Relaxed point defects in HgZn3S4 (Pmn21)

Each is one defect in a periodic cell, named by the atoms that it adds and removes. Nearby atoms may have rearranged, and its site needn't be the most stable one. Unless it was free, the lattice is the bulk crystal's, which may come from another functional.

In in place of one Zn atom (Hg8InS32Zn23, charge +1), relaxed in r2SCAN:
64
Lattice="7.7884 6.7392 -6.4004 7.7884 -6.7392 -6.4004 -7.7884 6.7392 -6.4004" pbc="T T T"
S 5.938 4.431 -16.907
S 9.614 4.44 -16.913
Zn 7.771 5.519 -16.022
Hg 3.899 5.663 -15.99
S 2.062 2.325 -13.691
S 5.73 2.321 -13.709
S 9.844 2.327 -13.714
S 7.789 5.44 -13.699
S 2.053 9.065 -13.71
S 3.903 5.679 -13.447
Zn 3.904 1.17 -12.886
Zn 1.955 4.506 -12.897
Hg 7.792 1.123 -12.792
Zn 11.666 1.198 -12.829
Zn 5.827 4.476 -12.847
Zn 9.74 4.476 -12.832
Hg 0.001 7.859 -12.796
Zn 3.878 7.934 -12.84
Zn 1.957 11.22 -12.844
S 5.979 -2.301 -10.514
S 9.625 -2.296 -10.485
S 3.987 1.224 -10.526
S 11.664 1.308 -10.502
S -1.825 4.442 -10.502
S 5.959 4.432 -10.512
S 9.62 4.435 -10.507
S 1.856 4.571 -10.535
S 3.892 8.076 -10.508
S -0.101 1.037 -10.308
S 7.798 1.087 -10.25
S -0.01 7.846 -10.253
Zn 7.794 -1.16 -9.622
Zn -2.004 2.3 -9.633
In 1.938 2.279 -9.643
Zn 5.899 2.287 -9.622
Zn 9.724 2.28 -9.638
Zn -0.037 5.616 -9.614
Zn 7.796 5.562 -9.633
Hg 4.005 5.733 -9.555
Zn -1.95 9.017 -9.637
Zn 1.929 9.016 -9.64
Hg 3.907 -1.223 -9.548
S 5.703 -4.4 -7.309
S 7.781 -1.277 -7.296
S -2.072 2.332 -7.309
S 5.715 2.323 -7.304
S 7.783 5.427 -7.3
S -0.001 5.459 -7.295
S 2.032 2.313 -7.177
S -3.894 5.658 -7.052
S 3.893 -1.071 -7.03
S 3.891 5.675 -7.033
Hg 7.76 -5.644 -6.527
Zn 5.843 -2.248 -6.429
Zn 3.927 1.168 -6.397
Zn -1.95 4.494 -6.441
Zn 1.941 4.536 -6.403
Zn 5.829 4.479 -6.432
Hg -0.117 1.045 -6.343
S 3.892 1.299 -4.079
S -0.002 1.088 -3.82
Hg 3.885 -1.102 -3.198
Zn -1.942 2.289 -3.24
Zn 1.946 2.28 -3.239

In in place of one Zn atom (Hg8InS32Zn23, charge -1), relaxed in r2SCAN:
64
Lattice="7.7884 6.7392 -6.4004 7.7884 -6.7392 -6.4004 -7.7884 6.7392 -6.4004" pbc="T T T"
S 5.952 4.492 -16.873
S 9.637 4.345 -16.84
Zn 7.843 5.443 -15.926
Hg 3.857 5.623 -15.949
S 5.655 2.326 -13.708
S 9.824 2.32 -13.654
S 2.001 2.356 -13.665
S 2.036 9.078 -13.695
S 7.787 5.404 -13.604
S 3.869 5.655 -13.413
Zn 3.871 7.927 -12.861
Zn 3.821 1.191 -12.794
Hg 7.715 1.16 -12.794
Zn 11.653 1.151 -12.824
Zn 5.807 4.467 -12.792
Zn 1.887 11.227 -12.779
Hg -0.068 1.178 -12.694
Zn 1.885 4.497 -12.744
Zn 9.761 4.485 -12.725
S -1.118 3.681 -11.103
S 5.939 -2.301 -10.453
S 9.578 -2.259 -10.498
S 11.645 1.271 -10.489
S 3.893 1.373 -10.455
S 6.043 4.462 -10.471
S 3.881 7.993 -10.535
S 1.821 4.535 -10.416
S 9.807 4.54 -10.404
S -0.048 7.948 -10.276
S 0.098 0.9 -10.152
S 7.792 1.158 -10.246
Zn 7.775 -1.1 -9.662
Zn -1.923 2.11 -9.664
Zn 1.905 2.334 -9.654
Zn -2.05 9.079 -9.662
Hg 3.854 -1.038 -9.627
Zn 5.85 2.317 -9.609
Zn 9.749 2.36 -9.633
In -0.717 5.6 -9.603
Hg 3.924 5.573 -9.595
Zn 7.899 5.582 -9.594
Hg -3.419 5.666 -9.565
Zn 1.987 8.951 -9.585
S 5.651 -4.529 -7.439
S 7.77 -1.264 -7.35
S 2.024 2.325 -7.312
S 5.701 2.348 -7.284
S -2.09 2.351 -7.338
S 7.766 5.477 -7.264
S -0.043 5.437 -7.167
S 3.873 -1.042 -7.039
S 3.883 5.647 -7.028
S -4.003 5.686 -6.856
Zn 5.749 -2.32 -6.636
Hg 7.765 1.097 -6.45
Hg -0.037 1.109 -6.422
Zn 3.862 1.233 -6.39
Zn -2.068 4.514 -6.367
Zn 1.969 4.457 -6.416
Zn 5.838 4.503 -6.411
S 3.792 1.455 -4.112
S -0.004 1.088 -3.869
Zn -1.966 2.222 -3.323
Zn 1.876 2.327 -3.205

In in place of one Zn atom (Hg8InS32Zn23, atomic moments summing to 0.7 μB), relaxed in r2SCAN:
64
Lattice="7.7884 6.7392 -6.4004 7.7884 -6.7392 -6.4004 -7.7884 6.7392 -6.4004" pbc="T T T"
S 5.948 4.465 -16.901
S 9.608 4.462 -16.903
Zn 7.78 5.567 -16.015
S 2.047 2.281 -13.709
S 5.707 2.321 -13.7
S 9.845 2.321 -13.698
S 7.777 5.442 -13.69
S 2.079 9.071 -13.704
S 3.887 5.669 -13.433
Zn 1.969 4.45 -12.882
Hg -0.012 1.094 -12.774
Zn 3.885 1.179 -12.813
Zn 11.671 1.179 -12.816
Zn 5.82 4.486 -12.834
Zn 9.736 4.489 -12.836
Zn 3.888 7.913 -12.816
Zn 1.938 11.226 -12.826
Hg 7.776 1.192 -12.74
S 5.958 -2.343 -10.464
S 9.595 -2.341 -10.464
S 3.9 1.308 -10.493
S 11.65 1.31 -10.496
S -1.971 4.342 -10.538
S 1.95 4.341 -10.542
S 5.972 4.426 -10.508
S 9.582 4.424 -10.511
S 3.874 8.049 -10.486
S -0.014 8.01 -10.318
S -0.015 1.082 -10.229
S 7.776 1.082 -10.204
Zn 7.776 -1.184 -9.616
Hg 3.895 -1.09 -9.603
Hg 11.659 -1.088 -9.603
Zn -1.977 2.207 -9.611
Zn 1.948 2.207 -9.614
Zn 5.83 2.282 -9.634
Zn 9.72 2.281 -9.631
In -0.009 5.593 -9.639
Zn 7.778 5.56 -9.615
Hg 3.954 5.663 -9.564
Zn -1.991 9.073 -9.625
Zn 1.964 9.07 -9.625
S 5.72 -4.453 -7.307
S 7.778 -1.305 -7.265
S -2.066 2.311 -7.287
S 2.044 2.31 -7.29
S 5.685 2.334 -7.307
S 7.776 5.444 -7.287
S -0.012 5.458 -7.128
S 3.88 -1.067 -7.032
S -3.899 5.663 -7.019
S 3.874 5.661 -7.019
Zn 5.798 -2.284 -6.477
Hg 7.776 1.133 -6.495
Hg -0.012 1.089 -6.377
Zn 3.881 1.176 -6.415
Zn -1.996 4.453 -6.378
Zn 1.971 4.451 -6.379
Zn 5.827 4.487 -6.424
S 3.89 1.308 -4.084
S -0.011 1.064 -3.839
Hg 3.81 -1.078 -3.163
Zn -1.946 2.239 -3.231
Zn 1.924 2.241 -3.231

In in place of one Zn atom (Hg8InS32Zn23, charge +1), relaxed in HSE06:
64
Lattice="7.7884 6.7392 -6.4004 7.7884 -6.7392 -6.4004 -7.7884 6.7392 -6.4004" pbc="T T T"
S 5.93 4.44 -16.897
S 9.625 4.446 -16.905
Zn 7.775 5.529 -16.021
Hg 3.897 5.663 -15.997
S 2.051 2.321 -13.685
S 5.739 2.315 -13.701
S 9.835 2.319 -13.705
S 7.79 5.455 -13.691
S 2.043 9.057 -13.702
S 3.902 5.675 -13.464
Zn 3.903 1.166 -12.885
Zn 1.955 4.509 -12.892
Hg 7.791 1.121 -12.801
Zn 11.668 1.19 -12.828
Zn 5.827 4.477 -12.846
Zn 9.74 4.475 -12.827
Zn 3.879 7.929 -12.84
Zn 1.957 11.22 -12.843
S 5.969 -2.295 -10.507
S 9.634 -2.29 -10.48
S 3.973 1.217 -10.516
S 11.668 1.295 -10.495
S 5.946 4.438 -10.506
S 9.631 4.441 -10.497
S -1.834 4.451 -10.493
S 1.865 4.563 -10.523
S 3.89 8.062 -10.502
S -0.088 1.049 -10.322
S 7.794 1.094 -10.268
S -0.009 7.852 -10.272
Hg 3.907 -1.215 -9.557
Zn 7.794 -1.151 -9.622
Zn -1.997 2.3 -9.634
In 1.938 2.279 -9.64
Zn 5.892 2.286 -9.62
Zn 9.724 2.276 -9.636
Zn -0.034 5.622 -9.612
Zn 7.795 5.563 -9.631
Hg 3.998 5.732 -9.565
Zn -1.948 9.015 -9.636
Zn 1.929 9.015 -9.637
S 5.713 -4.408 -7.303
S 7.78 -1.264 -7.289
S -2.061 2.325 -7.303
S 5.725 2.318 -7.297
S 7.782 5.441 -7.292
S -0.002 5.471 -7.287
S 2.024 2.307 -7.185
S -3.896 5.654 -7.069
S 3.892 5.668 -7.052
S 3.892 -1.079 -7.048
Hg 7.76 -5.643 -6.53
Zn 5.843 -2.25 -6.427
Hg -0.11 1.05 -6.351
Hg 7.788 1.119 -6.405
Zn 3.926 1.162 -6.4
Zn -1.953 4.493 -6.44
Zn 1.943 4.535 -6.404
Zn 5.828 4.479 -6.427
S 3.892 1.288 -4.076
S -0.003 1.089 -3.837
Hg 3.885 -1.099 -3.204
Zn -1.941 2.286 -3.24
Zn 1.945 2.278 -3.237

In in place of one Zn atom (Hg8InS32Zn23, atomic moments summing to 0.7 μB), relaxed in HSE06:
64
Lattice="7.7884 6.7392 -6.4004 7.7884 -6.7392 -6.4004 -7.7884 6.7392 -6.4004" pbc="T T T"
S 5.906 4.403 -16.91
S 9.621 4.453 -16.889
Zn 7.737 5.508 -16.023
Hg 3.919 5.677 -16.01
S 2.05 2.32 -13.681
S 5.746 2.327 -13.706
S 9.83 2.316 -13.705
S 7.781 5.46 -13.684
S 2.042 9.055 -13.688
S 3.911 5.684 -13.479
Zn 3.919 1.159 -12.883
Zn 1.954 4.526 -12.888
Hg 7.779 1.12 -12.796
Zn 11.675 1.195 -12.83
Zn 5.826 4.485 -12.83
Zn 9.735 4.478 -12.836
Zn 3.886 7.929 -12.826
Zn 1.949 11.221 -12.827
S 4.11 1.175 -10.559
S 1.86 4.663 -10.556
S 5.97 -2.301 -10.51
S 11.627 1.304 -10.498
S -1.833 4.444 -10.486
S 5.94 4.449 -10.491
S 9.623 4.442 -10.504
S 3.902 8.079 -10.494
S 9.636 -2.27 -10.445
S -0.252 0.963 -10.355
S 7.826 1.091 -10.27
S -0.016 7.868 -10.268
In 1.921 2.24 -9.678
Hg 3.911 -1.158 -9.577
Zn 7.779 -1.148 -9.618
Zn -2.029 2.282 -9.633
Zn 5.923 2.281 -9.63
Zn 9.717 2.287 -9.622
Zn -0.025 5.633 -9.617
Zn 7.789 5.566 -9.627
Hg 3.946 5.718 -9.577
Zn -1.958 9.003 -9.631
Zn 1.935 9.02 -9.64
S 5.718 -4.406 -7.308
S 7.764 -1.26 -7.29
S -2.059 2.319 -7.297
S 5.723 2.31 -7.299
S 7.784 5.44 -7.295
S 0.002 5.475 -7.283
S 2.036 2.325 -7.093
S -3.902 5.642 -7.079
S 3.892 5.678 -7.051
S 3.889 -1.077 -7.049
Hg 7.764 -5.64 -6.476
Zn 5.831 -2.253 -6.422
Hg -0.058 1.082 -6.366
Hg 7.781 1.117 -6.397
Zn 3.915 1.164 -6.378
Zn -1.953 4.49 -6.439
Zn 1.949 4.535 -6.374
Zn 5.826 4.478 -6.438
S 3.891 1.262 -4.046
S -0.004 1.083 -3.83
Hg 3.886 -1.125 -3.207
Zn -1.932 2.289 -3.238
Zn 1.941 2.28 -3.237

In in place of one Zn atom (Hg8InS32Zn23, charge -1), loosely relaxed in HSE06:
64
Lattice="7.7884 6.7392 -6.4004 7.7884 -6.7392 -6.4004 -7.7884 6.7392 -6.4004" pbc="T T T"
S 5.878 4.377 -16.927
S 9.639 4.432 -16.883
Zn 7.731 5.431 -16.014
S 9.843 2.293 -13.721
S 7.799 5.414 -13.671
S 2.057 9.016 -13.68
S 2.04 2.296 -13.649
S 5.716 2.299 -13.64
S 3.987 5.667 -13.55
Zn 1.983 4.518 -12.986
Zn 11.688 1.163 -12.881
Hg -0.017 1.056 -12.76
Zn 3.898 1.139 -12.78
Hg 7.796 1.063 -12.84
Zn 9.751 4.445 -12.825
Zn 5.848 4.468 -12.803
Zn 3.897 7.881 -12.773
Zn 1.963 11.179 -12.816
Hg 0.031 7.791 -12.711
S 1.88 5.613 -10.994
S 5.959 -2.265 -10.526
S 3.919 1.262 -10.474
S 11.618 1.343 -10.545
S -1.78 4.393 -10.49
S 5.945 4.417 -10.464
S 9.627 4.433 -10.484
S 3.974 8.118 -10.468
S 9.637 -2.294 -10.449
S -0.21 0.879 -10.275
S 7.795 1.107 -10.294
S -0.105 7.954 -10.198
Zn 7.775 -1.133 -9.67
Hg 11.715 -1.014 -9.672
In 1.703 2.785 -9.749
Zn 0.022 5.635 -9.661
Zn 1.958 8.984 -9.677
Hg 3.887 -1.074 -9.575
Zn -1.986 2.21 -9.637
Zn 5.839 2.225 -9.629
Zn 9.693 2.275 -9.61
Hg -3.847 5.552 -9.588
Hg 3.887 5.605 -9.567
Zn 7.784 5.57 -9.617
Zn -2.038 9.027 -9.564
S 7.743 -1.273 -7.36
S 5.753 -4.44 -7.303
S 5.746 2.249 -7.288
S -2.056 2.289 -7.301
S 0.045 5.413 -7.321
S 7.806 5.415 -7.292
S 2.097 2.228 -7.091
S -3.89 5.625 -7.051
S 3.908 5.619 -7.05
S 3.909 -1.127 -7.03
Zn 5.855 4.414 -6.461
Zn -1.931 4.458 -6.456
Zn 5.858 -2.29 -6.432
Hg -0.012 1.077 -6.395
Zn 1.972 4.412 -6.377
Zn 3.944 1.116 -6.333
S 3.877 1.221 -4
S -0.009 1.081 -3.825
Zn -1.904 2.331 -3.238
Zn 1.928 2.254 -3.214

P in place of one S atom (Hg8PS31Zn24, charge +1), relaxed in r2SCAN:
64
Lattice="7.7884 6.7392 -6.4004 7.7884 -6.7392 -6.4004 -7.7884 6.7392 -6.4004" pbc="T T T"
S 5.895 4.424 -16.879
S 9.672 4.448 -16.879
Zn 7.777 5.421 -15.985
Hg 3.871 5.699 -15.962
S 2.05 2.296 -13.739
S 5.694 2.303 -13.676
S 9.873 2.303 -13.701
S 7.779 5.398 -13.656
S 2.066 9.054 -13.677
S 3.832 5.638 -13.409
Zn 1.842 4.475 -12.855
Zn 5.788 4.474 -12.853
Zn 9.769 4.466 -12.859
Zn 3.902 7.9 -12.872
Hg 0.03 1.068 -12.786
Zn 3.859 1.202 -12.773
Zn 11.699 1.195 -12.798
Zn 1.925 11.198 -12.802
Hg 7.786 1.217 -12.735
S -1.079 4.221 -10.656
P 1.155 4.24 -10.634
S 5.929 -2.3 -10.537
S 9.635 -2.297 -10.514
S 3.845 1.331 -10.45
S 11.73 1.369 -10.476
S 5.892 4.422 -10.505
S 9.613 4.412 -10.515
S 3.885 8.065 -10.527
S 0.009 0.874 -10.254
S -0.01 7.971 -10.256
S 7.785 1.139 -10.223
Zn 7.775 -1.143 -9.747
Zn -1.806 2.178 -9.663
Zn 1.823 2.236 -9.641
Zn 5.809 2.264 -9.598
Zn 9.753 2.268 -9.591
Zn 7.752 5.536 -9.636
Zn -1.985 9.038 -9.589
Zn 1.961 9.06 -9.624
Hg 3.922 -1.058 -9.526
Zn 0.295 5.923 -9.369
Hg 4.159 5.866 -9.438
S 7.782 -1.237 -7.44
S 5.748 -4.474 -7.334
S -2.051 2.303 -7.343
S 2.053 2.281 -7.307
S 5.716 2.306 -7.279
S 7.773 5.405 -7.304
S 0 5.515 -7.167
S 3.962 -1.124 -6.967
S -3.904 5.663 -7.001
S 3.878 5.653 -7
Zn 5.96 -2.307 -6.515
Zn 3.89 1.151 -6.451
Zn -1.957 4.446 -6.468
Hg -0.005 1.077 -6.409
Hg 7.785 1.071 -6.409
Zn 1.93 4.426 -6.435
Zn 5.838 4.451 -6.404
S 3.894 1.313 -4.113
S -0.009 1.056 -3.865
Zn -1.92 2.29 -3.262
Zn 1.91 2.287 -3.256
Hg 3.516 -0.872 -3.029

P in place of one S atom (Hg8PS31Zn24, charge +3), loosely relaxed in r2SCAN:
64
Lattice="7.7884 6.7392 -6.4004 7.7884 -6.7392 -6.4004 -7.7884 6.7392 -6.4004" pbc="T T T"
S 5.939 4.411 -16.895
S 9.563 4.476 -16.929
Zn 7.756 5.61 -16.088
S 5.708 2.185 -13.772
S 7.876 5.538 -13.768
S 2.036 2.232 -13.735
S 9.79 2.345 -13.661
S 2.048 9.034 -13.672
Zn 1.947 4.457 -13.512
Zn 6.158 4.278 -13.09
S 3.919 5.603 -13.004
Zn 3.865 1.138 -12.817
Zn 11.64 1.308 -12.762
Zn 9.753 4.502 -12.821
Zn 1.924 11.203 -12.846
Hg 7.8 1.088 -12.741
Zn 3.851 8.021 -12.657
P 3.874 4.403 -11.193
S 5.984 4.244 -10.713
S 9.556 -2.37 -10.455
S 5.942 -2.296 -10.493
S 3.889 1.197 -10.48
S -1.823 4.426 -10.482
S 9.504 4.421 -10.499
S 11.667 1.383 -10.417
S 3.843 8.202 -10.381
S -0.045 1.124 -10.283
S -0.002 7.866 -10.273
S 7.8 1.055 -10.227
Hg 11.639 -1.057 -10.104
Zn -2.002 8.97 -9.69
Zn 7.726 -1.164 -9.62
Zn 5.843 2.119 -9.611
Zn 9.677 2.285 -9.582
Zn 7.755 5.625 -9.592
Zn 1.876 9.119 -9.571
Hg 3.867 -1.232 -9.543
Zn -1.938 2.298 -9.545
Zn 1.961 1.736 -9.442
Zn -0.454 5.842 -9.42
Hg 3.576 5.88 -9.314
S 5.706 -4.396 -7.253
S 7.762 -1.239 -7.278
S 2.026 2.301 -7.262
S 5.666 2.32 -7.319
S 7.74 5.425 -7.299
S -2.113 2.295 -7.248
S -0.051 5.423 -7.247
S -3.935 5.64 -7.057
S 3.903 -1.089 -7.022
S 3.832 5.735 -6.887
Zn 5.814 4.459 -6.451
Hg 7.716 -5.665 -6.435
Zn 5.834 -2.252 -6.413
Zn 3.871 1.151 -6.421
Hg 7.747 1.187 -6.418
Zn -2.027 4.459 -6.401
Zn 1.899 4.46 -6.422
Hg -0.081 1.137 -6.328
S 3.866 1.24 -4.112
S -0.081 1.087 -3.823
Zn 1.924 2.159 -3.269
Hg 3.797 -1.152 -3.19
Zn -1.959 2.334 -3.169

P in place of one S atom (Hg8PS31Zn24, charge +2, atomic moments summing to 0.6 μB), loosely relaxed in r2SCAN:
64
Lattice="7.7884 6.7392 -6.4004 7.7884 -6.7392 -6.4004 -7.7884 6.7392 -6.4004" pbc="T T T"
S 5.922 4.415 -16.871
S 9.673 4.434 -16.875
Zn 7.794 5.425 -15.982
Hg 3.89 5.688 -15.964
S 2.042 2.319 -13.705
S 5.702 2.295 -13.682
S 9.874 2.304 -13.699
S 7.783 5.408 -13.661
S 2.081 9.063 -13.683
S 3.848 5.644 -13.407
Zn 1.854 4.519 -12.914
Zn 5.803 4.468 -12.862
Zn 9.764 4.469 -12.86
Zn 3.902 7.901 -12.863
Zn 3.863 1.211 -12.773
Zn 11.698 1.201 -12.794
Zn 1.936 11.201 -12.795
Hg 7.795 1.231 -12.735
P 1.072 4.141 -10.705
S -1.064 4.168 -10.711
S 5.924 -2.286 -10.533
S 9.64 -2.281 -10.513
S 3.832 1.368 -10.451
S 11.731 1.363 -10.474
S 5.922 4.411 -10.518
S 9.622 4.409 -10.519
S 3.891 8.055 -10.521
S 0.018 0.888 -10.264
S 0.011 7.927 -10.287
S 7.785 1.141 -10.23
Zn 7.775 -1.135 -9.761
Zn -1.827 2.115 -9.605
Zn 1.83 2.182 -9.553
Zn 5.817 2.266 -9.594
Zn 9.753 2.266 -9.594
Zn 7.77 5.537 -9.642
Zn -1.972 9.024 -9.59
Zn 1.973 9.047 -9.615
Hg 3.904 -1.04 -9.55
Hg 4.264 5.881 -9.419
Zn 0.07 5.906 -9.348
S 7.782 -1.214 -7.451
S 5.745 -4.458 -7.326
S -2.042 2.302 -7.316
S 2.046 2.278 -7.266
S 5.706 2.322 -7.279
S 7.784 5.392 -7.31
S 0.004 5.49 -7.17
S 3.943 -1.105 -6.982
S -3.905 5.677 -6.997
S 3.892 5.661 -6.996
Zn 5.93 -2.268 -6.607
Hg 7.786 1.118 -6.467
Zn -1.973 4.446 -6.454
Hg 7.799 -5.704 -6.425
Hg -0.012 1.059 -6.363
Zn 3.902 1.156 -6.43
Zn 1.963 4.429 -6.426
Zn 5.849 4.458 -6.392
S 3.892 1.316 -4.095
S 0 1.072 -3.829
Zn -1.924 2.303 -3.263
Zn 1.918 2.314 -3.241
Hg 3.48 -0.863 -3.018

P in place of one S atom (Hg8PS31Zn24, charge -1), loosely relaxed in r2SCAN:
64
Lattice="7.7884 6.7392 -6.4004 7.7884 -6.7392 -6.4004 -7.7884 6.7392 -6.4004" pbc="T T T"
S 5.967 4.435 -16.89
S 9.619 4.437 -16.887
Hg 3.896 5.647 -15.989
Zn 7.791 5.571 -16.003
S 2.065 2.295 -13.697
S 5.752 2.345 -13.678
S 9.834 2.342 -13.679
S 7.796 5.469 -13.672
S 2.07 9.065 -13.699
S 3.893 5.665 -13.44
Hg 7.787 0.847 -12.864
Zn 1.962 4.464 -12.855
Hg 0.001 1.103 -12.77
Zn 3.93 1.194 -12.834
Zn 11.655 1.192 -12.833
Zn 5.843 4.489 -12.825
Zn 9.748 4.485 -12.824
Hg 0.009 7.842 -12.8
Zn 3.881 7.908 -12.805
Zn 1.954 11.224 -12.821
S 5.95 -2.317 -10.476
S 9.643 -2.318 -10.479
S 3.908 1.305 -10.492
S 11.681 1.304 -10.489
S -1.823 4.425 -10.533
S 1.838 4.426 -10.536
S 5.953 4.45 -10.488
S 9.636 4.449 -10.487
S 3.882 8.033 -10.471
S 0.004 7.828 -10.27
S 0.009 1.091 -10.225
S 7.792 1.104 -10.236
Zn 7.797 -1.159 -9.645
Hg 3.905 -1.092 -9.588
Zn -1.946 2.282 -9.628
Zn 1.962 2.286 -9.626
Zn 5.867 2.277 -9.635
Zn 9.72 2.275 -9.639
Hg -3.848 5.627 -9.557
Zn 0.007 5.564 -9.584
Hg 3.862 5.627 -9.558
Zn 7.796 5.574 -9.626
Zn -1.92 9.012 -9.6
Zn 1.929 9.012 -9.599
S 5.73 -4.444 -7.3
S 7.794 -1.298 -7.3
S -2.094 2.288 -7.297
S 2.104 2.291 -7.293
S 5.734 2.322 -7.295
P 0.004 5.356 -7.313
S 7.796 5.45 -7.287
S 3.909 -1.078 -7.04
S -3.907 5.666 -7.02
S 3.921 5.666 -7.02
Zn 5.84 -2.277 -6.453
Hg 0.006 1.158 -6.412
Zn 3.919 1.167 -6.408
Zn -1.916 4.487 -6.438
Zn 1.928 4.493 -6.441
Zn 5.849 4.483 -6.424
S 3.917 1.294 -4.074
S 0.007 1.088 -3.85
Zn -1.942 2.263 -3.232
Zn 1.956 2.263 -3.23

P in place of one S atom (Hg20PS79Zn60, atomic moments summing to 0.7 μB), relaxed in r2SCAN:
160
Lattice="-15.5769 0 0 -7.7884 -6.7392 12.8008 -7.7884 13.4784 6.4004" pbc="T T T"
S -11.646 1.316 2.301
S -3.934 1.307 2.299
S -17.406 4.386 2.306
S -13.734 4.406 2.303
S -9.612 4.44 2.298
S -5.962 4.438 2.299
P -15.572 1.107 2.627
S -7.789 1.085 2.555
Zn -15.593 -1.218 3.202
Zn -7.788 -1.17 3.169
Hg -11.674 -1.073 3.191
Hg -3.898 -1.082 3.19
Zn -17.548 2.206 3.194
Zn -13.621 2.22 3.18
Zn -9.71 2.28 3.167
Zn -5.868 2.277 3.169
Zn -15.573 5.528 3.17
Hg -11.693 5.626 3.202
Zn -7.788 5.581 3.175
Hg -3.88 5.619 3.2
S -15.579 -1.282 5.529
S -7.788 -1.291 5.503
S -17.671 2.326 5.535
S -13.479 2.33 5.53
S -9.843 2.321 5.502
S -5.733 2.32 5.503
S -15.575 5.442 5.51
S -7.788 5.456 5.508
S -21.303 9.063 5.495
S -17.638 9.056 5.495
S -13.514 9.057 5.494
S -9.852 9.061 5.493
S -19.476 -1.077 5.747
S -11.678 -1.076 5.748
S -19.474 5.67 5.753
S -11.677 5.67 5.755
Zn -21.429 11.235 6.342
Zn -9.723 11.23 6.342
Zn -17.54 -2.256 6.372
Zn -13.614 -2.255 6.372
Zn -9.738 -2.265 6.357
Zn -5.839 -2.266 6.357
Hg -7.791 1.104 6.417
Zn -19.49 1.174 6.392
Hg -15.569 1.159 6.385
Zn -11.664 1.178 6.391
Zn -17.53 4.491 6.376
Zn -13.617 4.489 6.376
Zn -9.739 4.483 6.366
Zn -5.838 4.483 6.366
Hg -15.575 7.847 6.399
Zn -19.471 7.931 6.368
Zn -11.681 7.928 6.367
Hg -7.792 7.856 6.398
Zn -17.527 11.223 6.359
Zn -13.625 11.221 6.359
S -17.411 -2.311 8.704
S -13.745 -2.31 8.705
S -9.617 -2.322 8.693
S -5.96 -2.322 8.691
S -19.479 1.285 8.723
S -11.674 1.285 8.723
S -21.539 4.427 8.701
S -17.408 4.432 8.708
S -13.748 4.429 8.708
S -9.616 4.427 8.702
S -19.474 8.042 8.703
S -11.686 8.033 8.702
S -21.533 11.184 8.689
S -17.406 11.172 8.693
S -13.749 11.17 8.692
S -9.63 11.161 8.689
S -15.578 1.086 8.948
S -7.788 1.074 8.966
S -23.364 7.832 8.952
S -15.577 7.827 8.95
Zn -21.424 -4.488 9.561
Zn -17.522 -4.479 9.565
Zn -13.631 -4.48 9.564
Zn -9.726 -4.49 9.559
Zn -15.578 -1.165 9.57
Zn -7.788 -1.193 9.581
Hg -19.483 -1.12 9.622
Hg -11.671 -1.12 9.619
Zn -21.427 2.261 9.573
Zn -17.519 2.257 9.56
Zn -13.635 2.256 9.559
Zn -9.726 2.261 9.574
Zn -23.366 5.571 9.577
Hg -19.475 5.634 9.608
Zn -15.577 5.573 9.576
Hg -11.682 5.63 9.606
Zn -21.422 9.012 9.564
Zn -17.517 9.013 9.558
Zn -13.635 9.012 9.557
Zn -9.739 8.995 9.565
S -21.336 -4.453 11.876
S -9.819 -4.455 11.876
S -17.643 -4.426 11.897
S -13.511 -4.426 11.897
S -23.365 -1.307 11.916
S -15.577 -1.29 11.905
S -21.306 2.311 11.907
S -17.648 2.305 11.896
S -13.508 2.304 11.897
S -9.848 2.311 11.908
S -15.577 5.441 11.905
S -23.366 5.45 11.91
S -25.427 9.059 11.897
S -21.305 9.061 11.897
S -17.642 9.05 11.89
S -13.511 9.051 11.89
S -19.48 -1.094 12.167
S -11.672 -1.096 12.168
S -19.476 5.657 12.155
S -11.679 5.657 12.154
Hg -15.579 -5.619 12.807
Zn -19.498 -5.542 12.762
Zn -11.658 -5.546 12.759
Zn -21.417 -2.312 12.763
Zn -17.528 -2.265 12.761
Zn -13.627 -2.265 12.76
Zn -9.734 -2.313 12.763
Hg -23.365 1.088 12.808
Hg -15.579 1.112 12.803
Zn -19.476 1.164 12.773
Zn -11.678 1.165 12.771
Zn -25.315 4.474 12.767
Zn -21.416 4.473 12.768
Zn -17.532 4.47 12.753
Zn -13.621 4.47 12.752
Hg -23.366 7.849 12.814
Hg -15.576 7.847 12.798
Zn -19.471 7.916 12.77
Zn -11.682 7.915 12.769
Hg -23.372 -5.692 13.025
S -19.469 1.291 15.107
S -11.68 1.284 15.108
S -25.195 4.42 15.102
S -21.537 4.419 15.102
S -17.416 4.426 15.086
S -13.735 4.422 15.086
S -27.255 8.027 15.099
S -19.474 8.025 15.101
S -15.574 7.814 15.334
S -23.365 1.058 15.361
S -15.576 1.093 15.354
S -23.365 7.819 15.359
Zn -15.575 5.558 15.942
Zn -25.302 2.252 15.96
Zn -21.426 2.25 15.959
Zn -17.521 2.269 15.96
Zn -13.632 2.265 15.961
Hg -27.26 5.636 16.016
Zn -23.365 5.561 15.976
Hg -19.471 5.631 16.015
S -23.364 5.453 18.308
S -15.577 5.457 18.261
S -27.259 5.664 18.56
S -19.47 5.662 18.56
